Relaxed surfaces of Ti2BN (Cmcm)

Miller indices refer to the conventional cell with roughly a = 3.1 Å, b = 17.3 Å, c = 3.0 Å. A slab's termination, or an adsorbate's site, needn't be the most stable one. Unless it was free, the lattice is the bulk crystal's, which may come from another functional.

A (010) slab (2 B, 2 N and 4 Ti atoms), relaxed in RPBE with the first 4 atoms held:
8
Lattice="3.0344 0 0 0 3.1635 0 0 0 21.3334" pbc="T T F"
N 2.276 0 6.05
Ti 0.759 1.582 6.223
Ti 2.276 0 8.15
N 0.759 1.582 8.215
Ti 0.759 1.582 10.246
B 2.276 0 11.044
B 0.759 0 11.956
Ti 2.276 1.582 12.707

A (010) slab (2 B, 2 N and 4 Ti atoms), relaxed in RPBE with the first 4 atoms held:
8
Lattice="3.0344 0 0 0 3.1635 0 0 0 21.3334" pbc="T T F"
Ti 2.276 1.582 6.145
B 0.759 0 6.893
B 2.276 0 7.819
Ti 0.759 1.582 8.595
Ti 2.276 0 10.605
N 0.759 1.582 10.66
Ti 0.759 1.582 12.601
N 2.276 0 12.748

A (010) slab with H added as an adsorbate (8 B, 1 H, 8 N and 16 Ti atoms), relaxed in RPBE with the first 16 atoms held:
33
Lattice="0 6.327 0 -6.0687 -3.1635 0 0 0 21.3334" pbc="T T F"
N -3.793 0 6.05
N -0.759 0 6.05
N -3.793 3.163 6.05
N -0.759 3.163 6.05
Ti -5.31 -1.582 6.223
Ti -5.31 1.582 6.223
Ti -2.276 1.582 6.223
Ti -2.276 4.745 6.223
Ti -3.793 0 8.15
Ti -0.759 0 8.15
Ti -3.793 3.163 8.15
Ti -0.759 3.163 8.15
N -5.31 -1.582 8.215
N -5.31 1.582 8.215
N -2.276 1.582 8.215
N -2.276 4.745 8.215
Ti -5.311 1.581 10.233
Ti -5.311 -1.583 10.25
Ti -2.272 1.581 10.256
Ti -2.279 4.744 10.256
B -3.786 -0.007 11.045
B -0.766 0.005 11.046
B -3.786 3.168 11.045
B -0.765 3.157 11.046
B -5.311 0.028 11.92
B -5.311 3.133 11.92
B -2.276 -0.002 11.984
B -2.276 3.163 11.984
Ti -3.794 1.581 12.691
Ti -0.757 4.744 12.693
Ti -3.888 -1.583 12.768
Ti -0.663 1.581 12.769
H -5.31 -1.586 14.129

A (010) slab with H added as an adsorbate (8 B, 1 H, 8 N and 16 Ti atoms), relaxed in RPBE with the first 16 atoms held:
33
Lattice="0 6.327 0 -6.0687 -3.1635 0 0 0 21.3334" pbc="T T F"
N -3.793 0 6.05
N -0.759 0 6.05
N -3.793 3.163 6.05
N -0.759 3.163 6.05
Ti -5.31 -1.582 6.223
Ti -5.31 1.582 6.223
Ti -2.276 1.582 6.223
Ti -2.276 4.745 6.223
Ti -3.793 0 8.15
Ti -0.759 0 8.15
Ti -3.793 3.163 8.15
Ti -0.759 3.163 8.15
N -5.31 -1.582 8.215
N -5.31 1.582 8.215
N -2.276 1.582 8.215
N -2.276 4.745 8.215
Ti -5.31 -1.582 10.247
Ti -5.305 1.582 10.243
Ti -2.281 1.582 10.243
Ti -2.276 4.745 10.247
B -3.793 -0.004 11.042
B -0.759 0 11.036
B -3.793 3.168 11.042
B -0.759 3.163 11.036
B -5.313 0.005 11.956
B -2.273 0.005 11.956
B -5.313 3.159 11.956
B -2.273 3.159 11.956
Ti -3.793 1.582 12.704
Ti -0.745 1.582 12.698
Ti -0.772 4.745 12.698
Ti -3.793 -1.582 12.781
H -3.793 -1.582 14.607
